Relaxed structures: amorphous Si57Ge19Al12Zr12 oxide

A learned potential made each cell by melting and quenching, and DFT then relaxed it at 0 K.

A cell of the glass, with its volume free (Al4Ge6O64Si19Zr4), relaxed in r2SCAN+rVV10:
97
Lattice="11.0996 0 0 0 11.0996 0 0 0 11.0996" pbc="T T T"
O 10.867 8.157 0.183
O 1.727 10.711 0.291
O 10.235 10.667 0.405
Zr 5.228 1.309 0.531
O 6.99 2.844 0.468
O 3.6 8.783 0.496
O 0.897 5.902 0.561
Si 0.435 0.507 0.676
Si 2.311 5.173 0.851
O 5.837 7.601 0.973
Al 7.089 6.258 1.165
O 3.421 6.287 1.428
Si 4.243 7.667 1.471
O 5.768 10.555 1.472
O 9.47 3.274 1.571
O 8.447 7.212 1.664
O 3.966 2.001 1.787
Si 7.875 3.258 1.776
O 1.97 4.089 2.024
O 0.503 1.123 2.155
O 7.507 4.823 2.283
Zr 10.987 2.867 2.837
O 7.428 2.183 2.914
Al 3.129 3.065 2.899
O 4.468 8.354 2.941
Ge 5.675 9.66 2.996
Ge 8.508 8.041 3.195
O 7.346 9.332 3.248
O 9.998 8.898 3.534
O 4.338 3.795 3.901
O 10.19 4.983 3.883
Al 8.39 5.193 3.908
O 1.739 2.677 4.04
O 9.741 2.112 4.151
O 5.205 10.71 4.273
Si 8.146 2.34 4.417
O 8.086 6.823 4.37
O 1.147 9.588 4.833
O 7.885 3.862 4.858
Si 10.834 8.78 4.919
O 0.027 7.21 5.143
Si 10.869 5.632 5.251
O 1.211 4.901 5.384
O 7.47 1.328 5.486
Si 1.673 3.361 5.527
Si 4.464 3.923 5.491
Si 5.054 10.194 5.81
O 3.639 9.439 5.923
O 4.451 5.477 5.957
O 10.008 9.482 6.148
O 5.644 3.068 6.176
O 3.134 3.257 6.169
O 6.194 9.1 6.207
Si 2.076 9.761 6.157
O 0.693 2.553 6.497
Si 6.296 1.663 6.574
O 9.955 5.343 6.555
O 2.09 0.157 6.734
O 5.21 0.456 6.663
O 1.51 8.619 7.172
Si 4.573 5.946 7.512
O 6.088 6.518 7.619
Ge 6.587 8.164 7.63
Ge 1.479 1.481 7.654
Ge 9.322 9.376 7.721
O 8.326 7.919 7.762
O 3.524 7.113 7.934
O 8.153 10.645 8.017
O 6.912 1.78 8.064
Zr 9.362 4.961 8.404
O 0.051 0.899 8.475
O 4.459 4.669 8.462
Si 2.273 7.996 8.454
O 2.568 2.24 8.743
O 10.506 3.476 8.94
O 7.622 4.163 8.898
Si 7.725 0.757 9.005
O 5.86 8.862 9.061
O 10.376 9.369 9.1
O 1.311 7.059 9.341
O 2.69 9.324 9.284
Al 3.526 3.526 9.377
Si 10.486 1.969 9.502
O 8.957 1.503 9.71
O 10.005 6.153 9.821
O 5.041 2.816 10.095
Ge 6.436 3.93 10.124
O 6.789 0.278 10.251
Si 0.213 6.801 10.516
O 4.176 11.095 10.551
O 2.855 4.439 10.664
O 8.319 9.06 10.746
Si 9.925 9.315 10.68
Si 2.996 10.01 10.702
Zr 6.42 9.427 10.825
O 0.253 1.849 10.863
O 6.393 5.439 10.926

A cell of the glass, with its volume free (Al4Ge7O66Si19Zr4), relaxed in r2SCAN+rVV10:
100
Lattice="11.4116 0 0 0 11.4116 0 0 0 11.4116" pbc="T T T"
Si 3.972 3.291 0.01
O 3.201 1.876 0.1
Si 3.553 9.799 0.136
O 4.397 8.419 0.203
O 4.728 10.885 0.303
O 0.095 2.518 0.621
O 6.894 0.733 0.731
Si 0.902 7.16 0.68
Si 8.46 0.85 1.005
O 0.202 5.745 1.109
O 8.78 2.418 1.269
O 2.417 10.163 1.274
Si 5.985 10.941 1.334
Zr 1.778 1.372 1.37
O 8.927 7.435 1.445
O 7.009 9.66 1.389
O 4.484 3.745 1.5
Al 0.321 4.022 1.492
O 1.82 3.375 2.126
O 0.989 7.865 2.149
O 10.696 9.906 2.232
O 8.888 0.007 2.418
O 10.306 4.244 2.543
Zr 8.583 9.224 2.502
Ge 1.121 9.688 2.455
O 0.741 0.174 2.726
O 5.484 11.28 2.805
Ge 9.311 2.85 2.87
Ge 3.521 3.341 2.92
O 3.222 1.551 3.018
Zr 10.512 6.351 3.146
Si 10.509 0.037 3.18
O 10.391 1.668 3.533
O 7.852 3.024 3.736
Al 4.703 0.95 3.848
O 5.193 2.728 3.852
O 2.06 9.653 3.937
O 3.158 4.506 4.14
O 8.844 5.919 4.079
O 10.227 8.155 4.067
O 0.569 5.523 4.183
O 7.589 9.232 4.189
Si 6.502 3.436 4.496
O 6.409 5.052 4.561
O 10.346 10.695 4.635
Si 2.04 5.419 4.878
O 2.586 6.926 4.885
Si 7.698 5.837 5.204
Si 10.388 9.211 5.336
O 4.889 0.468 5.477
Zr 2.248 8.666 5.606
O 7.214 7.233 5.819
Si 7.567 8.816 5.763
O 6.707 2.885 6.005
O 0.344 8.902 6.133
O 9.09 9.072 6.307
O 1.964 4.882 6.412
O 8.282 4.955 6.451
O 2.833 1.465 6.552
O 6.505 9.563 6.714
Si 4.319 0.837 6.923
O 3.764 8.542 6.885
O 0.248 2.271 7.001
Si 7.787 3.515 7.037
O 9.047 2.535 7.203
Si 1.687 1.86 7.626
Ge 5.056 9.372 7.68
O 4.304 4.55 7.794
Si 2.668 4.617 7.833
O 5.097 1.863 7.896
O 4.317 10.933 7.883
Si 10.45 2.791 7.981
O 2.18 3.186 8.442
O 7.025 3.816 8.438
O 10.498 4.369 8.359
O 1.658 0.553 8.553
Ge 5.341 3.396 8.632
O 10.594 7.253 8.591
O 2.268 5.817 8.867
Al 9.933 5.762 9.093
O 11.32 9.964 9.115
O 5.547 8.654 9.204
O 10.571 1.963 9.325
Ge 10.532 8.548 9.741
Ge 1.307 10.803 9.751
O 4.558 6.344 10.128
O 2.724 9.859 10.135
Si 3.019 5.893 10.31
O 5.183 3.294 10.359
O 8.923 8.643 10.444
O 9.048 5.987 10.547
Si 5.366 7.704 10.508
Al 10.766 1.381 10.882
O 2.891 4.422 10.955
O 6.789 7.279 11.144
O 0.783 0.312 11.151
O 0.045 8.149 11.184
O 9.451 0.346 11.29
O 2.271 6.895 11.319
Si 8.407 7.302 11.268

A cell of the glass, with its volume free (Al4Ge6O64Si19Zr4), relaxed in r2SCAN+rVV10:
97
Lattice="11.1499 0 0 0 11.1499 0 0 0 11.1499" pbc="T T T"
Zr 8.32 4.408 0.068
O 10.136 8.218 0.266
Ge 9.072 9.605 0.343
O 4.793 2.067 0.699
O 0.202 1.729 0.775
O 6.629 3.89 0.845
O 1.403 4.492 1.001
O 7.58 9.098 1.072
O 1.308 10.522 1.087
O 9.772 4.783 1.344
O 9.796 10.852 1.306
Ge 7.404 7.418 1.52
Si 0.095 0.338 1.608
O 5.657 7.212 1.652
O 3.83 8.952 1.708
Si 5.666 2.937 1.765
Ge 0.142 4.702 2.224
Ge 2.341 9.742 2.252
O 6.671 1.951 2.582
Si 4.56 7.795 2.667
O 4.708 3.744 2.824
O 3.374 6.726 2.899
O 8.395 7.082 2.85
O 1.418 8.504 3.057
O 0.254 0.598 3.183
O 0.742 6.033 3.156
O 11.024 3.43 3.378
O 2.759 10.946 3.453
O 6.765 5.02 3.551
Si 1.905 7.043 3.591
O 5.242 8.404 4.006
Si 7.126 2.026 4.143
Si 5.487 4.286 4.192
Al 8.01 6.013 4.196
Si 1.466 0.393 4.254
O 8.643 2.576 4.258
Si 9.866 3.595 4.549
O 9.412 5.122 4.637
O 7.074 0.543 4.749
O 1.891 1.774 4.936
O 6.018 2.914 4.92
O 2.204 7.053 5.168
O 4.795 5.237 5.318
O 9.115 10.209 5.312
O 0.946 10.415 5.298
O 7.086 6.969 5.403
Si 6.04 8.192 5.409
O 10.617 3.09 5.914
Si 7.701 10.78 5.897
O 6.653 9.534 6.043
Ge 10.641 9.847 6.046
Ge 1.179 2.812 6.146
O 2.2 4.178 6.282
O 10.705 8.145 6.307
O 5.01 7.632 6.587
O 7.292 4.665 6.726
Al 5.84 5.747 6.721
Zr 2.663 6.025 6.77
O 7.868 0.396 7.32
O 10.63 10.788 7.507
O 1.19 1.846 7.598
O 0.884 6.194 7.552
O 9.407 6.255 7.576
Si 10.75 7.145 7.589
O 4.399 5.31 7.873
Si 8.107 5.373 7.916
O 4.085 10.302 7.852
Al 4.587 8.655 7.992
Si 0.528 0.567 8.286
O 6.862 6.423 8.301
O 3.17 7.69 8.547
O 10.87 8.074 8.935
O 1.699 10.889 8.969
Si 3.321 10.902 9.141
Zr 8.222 0.888 9.197
O 8.37 4.48 9.227
O 10.574 1.104 9.409
Si 4.143 4.922 9.439
O 3.799 1.247 9.519
O 5.528 8.422 9.491
O 4.902 3.553 9.692
O 6.458 1.434 9.824
O 2.539 4.923 9.772
Al 6.32 6.933 9.868
O 0.317 3.47 9.974
O 8.573 10.319 9.985
Si 5.005 2.031 10.237
O 0.063 5.957 10.385
O 4.786 6.109 10.368
Si 0.12 7.588 10.432
O 3.557 9.944 10.42
Zr 3.521 8.01 10.504
Si 10.644 2.242 10.584
Si 1.125 4.743 10.569
O 9.035 2.432 10.737
O 1.605 7.882 10.992
O 7.566 6.518 11.099

A cell of the glass, with its volume free (Al4Ge6O64Si19Zr4), relaxed in r2SCAN+rVV10:
97
Lattice="11.6167 0 0 0 11.6167 0 0 0 11.6167" pbc="T T T"
Si 8.319 0.156 0.296
O 1.115 4.037 0.315
O 0.46 10.876 0.374
O 5.853 9.459 0.523
Al 3.884 1.034 0.638
O 6.189 3.219 0.806
Si 4.716 3.823 0.755
O 3.553 7.043 0.832
O 3.61 2.689 0.924
O 9.752 0.294 0.975
O 8.409 5.398 1.097
O 8.667 2.89 1.157
Si 7.974 6.95 1.303
O 7.194 0.594 1.457
Si 11.112 11.302 1.611
O 9.275 7.795 1.734
Si 0.982 4.409 1.908
Al 7.061 2.344 2.024
O 4.555 4.869 1.982
O 11.084 4.876 2.104
O 4.386 0.21 2.165
Si 3.533 6.099 2.174
Zr 6.181 10.42 2.242
O 6.717 7.049 2.344
O 2.028 5.573 2.365
O 0.241 0.799 2.492
O 10.831 10.008 2.531
Zr 9.39 4.138 2.837
O 7.998 9.999 2.817
O 1.283 3.124 2.866
Ge 9.455 9.046 2.93
O 5.502 2.216 3.423
O 4.212 6.906 3.401
Si 0.237 2.065 3.516
O 7.719 3.018 3.538
Si 5.752 7.374 3.612
Si 4.614 0.888 3.687
O 10.412 2.71 3.718
O 8.964 5.835 3.743
O 5.646 9.007 3.719
O 5.578 11.342 4.321
O 3.279 1.127 4.504
O 9.693 8.313 4.484
Al 6.456 3.08 4.796
Si 9.677 6.722 4.876
O 1.607 10.416 4.87
O 0.66 1.546 4.992
O 6.351 7.022 5.048
O 11.192 6.196 5.115
Al 5.407 9.849 5.332
Ge 1.921 0.449 5.368
O 1.622 7.802 5.398
O 6.869 4.566 5.571
Si 2.236 9.226 5.821
O 3.827 9.366 5.755
O 5.7 2.238 6.144
Si 7.166 6.045 6.09
Si 0.825 6.561 6.073
O 8.735 6.503 6.166
O 1.854 5.335 6.446
O 6.426 9.766 6.76
O 2.181 0.468 7.086
O 1.73 9.498 7.357
O 6.701 6.356 7.6
O 0.258 6.808 7.611
Si 5.56 2.542 7.72
O 5.257 4.065 8.153
Si 6.928 10.124 8.216
Si 2.039 10.859 8.157
O 8.251 11.147 8.273
O 7.036 2.104 8.388
Zr 1.423 5.435 8.414
O 4.364 1.712 8.483
O 3.467 10.669 8.934
O 6.069 11.39 8.968
Si 7.489 0.746 9.084
Zr 6.148 5.452 9.22
O 0.848 11.219 9.2
O 0.686 3.856 9.315
O 6.923 9.045 9.432
Ge 4.384 0.373 9.604
O 2.415 6.332 9.847
O 5.115 7.04 9.939
O 7.609 4.502 10.167
O 8.12 1.038 10.544
Ge 0.991 0.364 10.755
Si 0.128 3.441 10.773
O 0.041 1.815 10.881
O 10.255 4.075 10.872
Ge 3.807 6.396 10.855
O 2.698 0.627 10.999
O 4.541 4.728 10.987
O 5.159 0.614 11.134
Si 7.037 9.054 11.07
O 8.131 10.225 11.449
Ge 8.625 4.09 11.474
O 7.523 7.552 11.468

A cell of the glass, with its volume free (Al4Ge7O66Si19Zr4), relaxed in r2SCAN+rVV10:
100
Lattice="11.2705 0 0 0 11.2705 0 0 0 11.2705" pbc="T T T"
O 1.258 6.821 0
O 9.027 8.73 0.038
O 9.668 0.216 0.055
O 0.444 9.38 0.121
O 6.799 4.713 0.375
Zr 4.516 10.201 0.4
O 4.132 5.909 0.474
Si 8.925 7.204 0.579
O 2.781 10.961 0.617
Si 1.673 0.848 0.732
Si 0.235 5.8 0.726
Ge 10.136 9.933 0.679
Si 6.325 3.227 0.803
O 4.184 8.299 1.014
O 2.417 2.262 1.075
O 10.272 6.699 1.289
O 4.863 3.169 1.481
O 7.676 7.169 1.553
O 7.409 2.591 1.803
Si 4.172 6.846 1.789
O 0.731 0.498 1.993
O 0.889 5.038 1.966
O 5.323 11.014 2.019
Si 3.483 2.743 2.2
O 10.067 10.112 2.42
O 2.882 6.6 2.747
O 5.457 6.734 2.759
Si 6.929 7.386 2.959
O 2.939 3.958 3.1
Si 2.011 5.277 3.107
O 3.788 1.502 3.233
Si 11.224 11.006 3.18
O 6.813 9 3.26
Si 5.09 0.567 3.381
Si 7.324 2.624 3.428
O 6.4 1.348 3.87
O 6.692 4.02 3.874
O 8.799 2.45 4.008
O 0.864 9.958 4.007
O 10.761 0.845 4.245
O 7.714 6.679 4.156
O 1.281 5.489 4.537
O 4.871 10.735 4.69
Al 7.282 5.225 4.933
Ge 6.377 9.491 4.883
Si 9.876 1.911 5.083
O 5.261 8.241 5.329
Si 0.968 9.62 5.594
O 10.7 3.157 5.699
O 1.156 8.042 5.807
O 7.677 10.04 5.801
Ge 1.7 6.438 5.928
O 3.443 6.347 6.042
O 2.398 10.301 6.037
O 3.724 1.252 6.24
O 8.231 4.398 6.232
Si 3.869 10.93 6.172
O 9.139 1.139 6.307
O 6.153 5.697 6.277
O 10.2 6.219 6.411
O 10.862 10.004 6.377
Al 9.972 4.475 6.518
Ge 4.974 6.975 6.456
O 5.815 3.119 6.692
O 2.935 3.744 6.921
Ge 4.253 2.627 7.154
Zr 9.141 10.688 7.172
Al 6.83 4.343 7.316
O 4.752 10.288 7.317
O 1.184 5.776 7.481
O 5.223 7.521 8.091
O 8.148 7.333 8.173
Ge 2.3 4.638 8.272
Zr 10.007 6.698 8.267
O 6.46 0.985 8.422
O 10.135 4.557 8.381
O 7.374 9.769 8.495
Al 5.78 10.608 8.71
O 10.177 0.02 8.795
O 4.304 2.525 8.928
Ge 6.759 8.144 8.927
O 7.127 4.638 8.973
O 3.449 5.61 9.108
O 1.229 3.589 9.177
O 11.257 7.906 9.23
Si 5.538 1.662 9.549
Si 10.949 3.793 9.605
O 10.146 2.437 9.886
O 2.579 8.508 9.929
O 5.433 9.136 9.934
O 4.904 0.257 10.132
Si 10.534 0.872 10.104
O 6.323 6.861 10.218
Zr 4.102 7.162 10.156
Si 7.221 5.49 10.312
Si 1.06 8.223 10.412
O 0.819 0.928 10.627
O 8.708 6.191 10.554
O 6.334 2.384 10.715
O 10.94 4.749 10.906

A cell of the glass, with its volume free (Al4Ge6O64Si19Zr4), relaxed in r2SCAN+rVV10:
97
Lattice="11.2824 0 0 0 11.2824 0 0 0 11.2824" pbc="T T T"
O 7.06 0.7 0.046
O 0.222 10.684 0.018
Zr 0.8 3.549 0.078
Al 1.927 6.798 0.805
O 6.954 9.685 1.089
O 1.589 8.581 1.169
O 4.576 4.418 1.519
Si 7.019 11.259 1.495
O 8.163 5.18 1.585
O 0.98 5.488 1.56
O 1.594 2.805 1.677
O 3.256 6.814 1.963
O 8.418 0.305 2.268
O 5.805 0.57 2.385
Si 4.077 5.486 2.566
O 9.321 3.079 2.67
Si 8.814 4.62 2.959
Al 2.436 3.024 3.175
Ge 0.568 5.337 3.274
Ge 8.819 1.57 3.365
O 10.112 5.469 3.426
O 5.301 6.173 3.375
Zr 2.244 8.304 3.398
O 3.03 4.661 3.484
O 3.397 1.705 3.784
O 1.218 6.778 4.002
O 0.847 3.709 4.109
Zr 5.243 1.23 4.169
O 7.709 4.584 4.158
O 10.067 0.952 4.344
O 3.945 8.221 4.333
O 7.376 2.003 4.358
O 1.142 9.516 4.496
Si 5.043 7.063 4.703
O 5.394 3.256 5.084
Si 7.013 3.478 5.111
O 5.956 10.84 5.077
O 6.45 7.613 5.293
Si 0.957 3.423 5.768
Si 10.459 1.009 5.923
O 4.493 6.097 5.857
Si 0.41 9.457 5.936
O 0.53 1.901 6.015
O 2.509 3.518 6.112
O 10.728 8.165 6.121
O 10.828 10.772 6.279
O 0.004 4.507 6.484
O 7.448 3.621 6.63
Ge 6.393 10.615 6.742
O 9.33 1.655 6.827
Zr 4.123 4.393 6.752
Ge 6.684 7.616 7.031
O 8.398 7.445 7.078
O 1.549 9.323 7.089
O 5.574 0.808 7.254
O 8.052 10.679 7.367
Si 9.906 7.787 7.47
O 5.872 9.117 7.49
Al 8.427 2.762 7.775
O 3.131 5.417 8.137
O 4.836 3.145 8.171
Ge 10.795 4.828 8.151
O 6.159 6.454 8.215
O 10.576 6.544 8.263
O 9.907 9.077 8.465
Si 1.794 9.965 8.525
Si 5.461 1.748 8.558
O 9.498 3.819 8.622
O 3.367 10.325 8.623
Si 8.831 10.265 8.747
O 0.919 0.03 8.821
O 7.131 2.004 8.995
O 0.9 4.454 9.186
O 9.654 0.204 9.448
Si 2.367 5.193 9.494
O 4.686 0.93 9.729
Si 6.374 6.255 9.838
O 1.483 8.979 9.799
O 7.749 9.756 9.811
Si 11.165 0.415 10.029
Si 4.048 10.749 10.03
O 7.717 5.353 10.056
O 5.025 5.586 10.326
O 2.095 6.447 10.445
O 0.117 1.921 10.505
O 2.856 3.979 10.546
O 5.188 9.727 10.459
Si 7.106 2.17 10.707
O 6.657 7.603 10.69
Si 6.655 9.19 10.839
O 5.76 2.947 10.92
Al 4.565 4.141 11.122
O 8.435 2.885 11.198
O 10.421 4.707 11.234
Si 1.535 9.728 11.247
O 2.896 10.664 11.213
Ge 8.714 4.619 11.278
